Relaxed structures: Yb3Ge5 on InAs(001)

The contact is strained to fit the semiconductor's face, in one or more orientations, and the learned potential PET-MAD chose the terminations. DFT then relaxed each cell, with the semiconductor's middle held.

A periodic cell with two interfaces (As54Ge40In49Yb28), relaxed in r2SCAN:
171
Lattice="8.6379 0 0 0 12.9569 0 -0.0029 6.4229 40.0764" pbc="T T T"
In 2.159 2.159 0.763
In 6.478 2.159 0.763
In 2.159 6.478 0.763
In 6.478 6.478 0.763
In 2.159 10.797 0.763
In 6.478 10.797 0.763
As 2.16 4.319 2.291
As 6.478 4.319 2.291
As 2.16 8.638 2.291
As 6.478 8.638 2.291
As 2.16 12.957 2.291
As 6.478 12.957 2.291
In 0 4.319 3.817
In 4.319 4.319 3.817
In 0 8.638 3.817
In 4.319 8.638 3.817
In 0 12.957 3.817
In 4.319 12.957 3.817
As 0 2.159 5.344
As 4.319 2.159 5.344
As 0 6.478 5.344
As 4.319 6.478 5.344
As 0 10.797 5.344
As 4.319 10.797 5.344
In 6.479 2.129 6.862
In 2.159 2.175 6.896
In 2.159 6.46 6.891
In 6.479 6.504 6.862
In 2.159 10.789 6.884
In 6.478 10.795 6.871
As 6.483 4.314 8.347
As 2.158 8.623 8.413
As 6.477 8.643 8.389
As 2.159 12.959 8.408
As 6.478 12.951 8.399
As 2.161 4.321 8.473
In 4.396 4.353 9.939
In 8.568 4.356 9.944
In 0.001 8.608 9.936
In 4.315 8.607 9.936
In 4.315 12.95 9.936
In 0.003 12.953 9.937
As 4.387 2.177 11.591
As 8.58 2.179 11.594
As 4.449 6.46 11.607
As 8.512 6.465 11.608
As 4.413 10.785 11.56
As 8.536 10.787 11.56
In 2.17 4.019 12.504
Yb 6.48 8.299 12.717
Ge 2.155 10.653 12.659
Yb 6.485 13.497 12.876
Yb 2.166 13.777 13.106
Yb 2.164 7.382 13.176
Yb 6.478 4.42 13.316
Ge 8.544 6.143 15.039
Ge 4.373 8.65 14.976
Ge 8.592 8.649 14.98
Ge 4.359 12.82 14.982
Ge 8.609 12.819 14.979
Ge 4.419 15.34 14.967
Ge 8.553 15.341 14.957
Ge 4.427 6.145 15.051
Yb 2.165 10.721 15.453
Yb 6.486 10.749 15.499
Yb 2.171 4.271 15.595
Yb 6.485 14.066 16.935
Yb 6.482 7.407 16.953
Yb 2.168 7.492 16.989
Yb 2.166 13.984 16.954
Ge 0.016 2.998 17.415
Ge 4.313 2.996 17.432
Ge 4.343 9.484 17.36
Ge 8.627 9.473 17.371
Ge 4.34 12.016 17.38
Ge 8.628 12.017 17.381
Ge 0.023 5.52 17.477
Ge 4.306 5.519 17.499
Yb 2.153 4.226 19.247
Yb 6.494 4.234 19.207
Ge 8.631 7.528 19.234
Ge 4.336 7.565 19.226
Yb 2.179 10.735 19.237
Ge 0.001 14.044 19.217
Ge 4.335 13.982 19.213
Yb 6.47 10.737 19.271
Ge 4.331 5.513 21.018
Ge 8.634 5.534 21.034
Ge 4.334 15.973 21.038
Ge 0.01 9.488 21.097
Ge 0.011 12.007 21.081
Ge 8.633 15.955 21.053
Ge 4.324 9.499 21.186
Ge 4.324 11.994 21.159
Yb 2.172 7.496 21.511
Yb 6.477 7.515 21.515
Yb 2.172 13.987 21.518
Yb 6.478 13.966 21.518
Yb 2.126 4.262 23.009
Yb 6.518 4.262 23.008
Yb 2.149 10.74 23.086
Yb 6.502 10.739 23.158
Ge 0.002 6.243 23.438
Ge 4.326 6.253 23.411
Ge 0.002 15.237 23.449
Ge 4.326 15.225 23.422
Ge 0.023 8.728 23.506
Ge 0.022 12.752 23.498
Ge 4.311 8.778 23.639
Ge 4.313 12.699 23.622
Ge 4.327 4.27 25.165
Yb 2.132 7.234 25.368
Yb 6.512 7.183 25.387
Yb 2.134 14.243 25.37
Yb 6.51 14.299 25.391
Ge 4.957 10.743 25.735
Ge 8.005 10.742 25.728
As 2.089 4.262 26.11
As 6.557 4.264 26.134
As 4.351 8.578 27.002
As 8.606 8.607 27.014
As 4.352 12.907 27.002
As 8.608 12.877 27.014
In 2.167 8.622 28.647
In 2.167 12.863 28.647
In 2.913 17.221 28.645
In 6.472 8.551 28.701
In 6.474 12.933 28.701
In 5.712 17.221 28.663
As 2.153 6.402 30.086
As 6.478 6.361 30.146
As 2.153 15.082 30.086
As 6.479 15.123 30.145
As 2.157 10.742 30.183
As 6.477 10.742 30.16
In 0.013 6.394 31.642
In 0.013 15.09 31.643
In 4.301 6.451 31.661
In 4.328 10.742 31.702
In 8.624 10.742 31.71
In 4.302 15.033 31.66
As -0.002 8.558 33.193
As 4.315 8.584 33.214
As -0.002 12.926 33.193
As 4.315 12.9 33.214
As 0.003 17.22 33.205
As 4.309 17.22 33.184
In 2.157 8.582 34.732
In 6.475 8.582 34.732
In 2.157 12.901 34.732
In 6.475 12.901 34.732
In 2.157 17.22 34.732
In 6.475 17.22 34.732
As 2.157 6.423 36.259
As 6.475 6.423 36.259
As 2.157 10.742 36.259
As 6.475 10.742 36.259
As 2.157 15.061 36.259
As 6.475 15.061 36.259
In -0.003 6.423 37.786
In 4.316 6.423 37.786
In -0.003 10.742 37.786
In 4.316 10.742 37.786
In -0.003 15.061 37.786
In 4.316 15.061 37.786
As -0.003 8.582 39.313
As 4.316 8.582 39.313
As -0.003 12.901 39.313
As 4.316 12.901 39.313
As -0.003 17.22 39.313
As 4.316 17.22 39.313
